Relaxed structures: F-43m HfPdSn(110) on F-43m CdTe(110)

1 cell of HfPdSn(110) on 1 of CdTe(110), with [1-10] along [1-10]; the film is strained by +3.6% and +3.6% in the plane and −2.8% along its normal. The learned potential PET-MAD placed the film on the substrate, for up to three pairs of terminations. DFT then relaxed up to 6 Å on each side of the interface, with the rest of the substrate held and the rest of the film rigid, and the same atoms of each slab alone.

The interface (10 Cd, 10 Hf, 10 Pd, 10 Sn and 10 Te atoms), relaxed in r2SCAN+rVV10:
50
Lattice="4.6152 0 0 0 6.5269 0 0 0 56" pbc="T T F"
Te 4.613 5.041 6.569
Cd 2.304 3.733 7.375
Cd 4.614 6.459 8.989
Te 2.305 1.579 9.117
Cd 2.308 3.264 11.38
Te 0 4.895 11.38
Cd 0 0 13.687
Te 2.308 1.632 13.687
Cd 2.308 3.264 15.995
Te 0 4.895 15.995
Cd 0 0 18.303
Te 2.308 1.632 18.303
Cd 2.308 3.264 20.61
Te 0 4.895 20.61
Cd 0 0 22.918
Te 2.308 1.632 22.918
Te 0.001 4.85 25.167
Cd 2.308 3.215 25.268
Cd 0.011 6.213 27.555
Te 2.307 1.74 27.687
Hf 4.606 1.688 29.824
Sn 4.605 4.83 29.932
Pd 2.297 3.28 29.965
Pd 4.607 0.093 32.009
Sn 2.299 1.627 32.043
Hf 2.298 4.986 32.007
Hf 4.606 1.735 34.187
Pd 2.298 3.335 34.184
Sn 4.606 4.924 34.18
Pd 4.609 0.071 36.349
Sn 2.3 1.658 36.347
Hf 2.296 4.991 36.349
Hf 4.604 1.727 38.515
Pd 2.301 3.334 38.515
Sn 4.607 4.922 38.514
Pd 4.609 0.071 40.681
Sn 2.3 1.658 40.68
Hf 2.296 4.991 40.681
Hf 4.604 1.727 42.848
Pd 2.301 3.334 42.847
Sn 4.607 4.922 42.846
Pd 4.609 0.071 45.014
Sn 2.3 1.658 45.012
Hf 2.296 4.991 45.014
Hf 4.608 1.727 47.223
Pd 2.3 3.338 47.154
Sn 4.606 4.907 47.179
Pd 4.602 0.076 49.247
Hf 2.297 5.053 49.213
Sn 2.293 1.691 49.455

The strained slab of F-43m HfPdSn(110) alone (10 Hf, 10 Pd and 10 Sn atoms), relaxed in r2SCAN+rVV10:
30
Lattice="4.6152 0 0 0 6.5269 0 0 0 33.6" pbc="T T F"
Sn 4.605 4.99 6.938
Hf 4.605 1.784 7.186
Pd 2.297 3.284 7.173
Pd 4.605 0.116 9.238
Hf 2.297 4.985 9.172
Sn 2.298 1.634 9.253
Hf 4.606 1.75 11.393
Pd 2.297 3.339 11.385
Sn 4.605 4.922 11.374
Pd 4.608 0.075 13.546
Sn 2.299 1.662 13.544
Hf 2.296 4.995 13.546
Hf 4.603 1.731 15.712
Pd 2.3 3.338 15.712
Sn 4.606 4.926 15.711
Pd 4.608 0.075 17.878
Sn 2.299 1.662 17.877
Hf 2.296 4.995 17.878
Hf 4.603 1.731 20.044
Pd 2.3 3.338 20.044
Sn 4.606 4.926 20.043
Pd 4.608 0.075 22.21
Sn 2.299 1.662 22.209
Hf 2.296 4.995 22.211
Hf 4.607 1.731 24.42
Pd 2.299 3.342 24.351
Sn 4.605 4.911 24.376
Pd 4.601 0.08 26.444
Hf 2.296 5.058 26.41
Sn 2.292 1.695 26.652
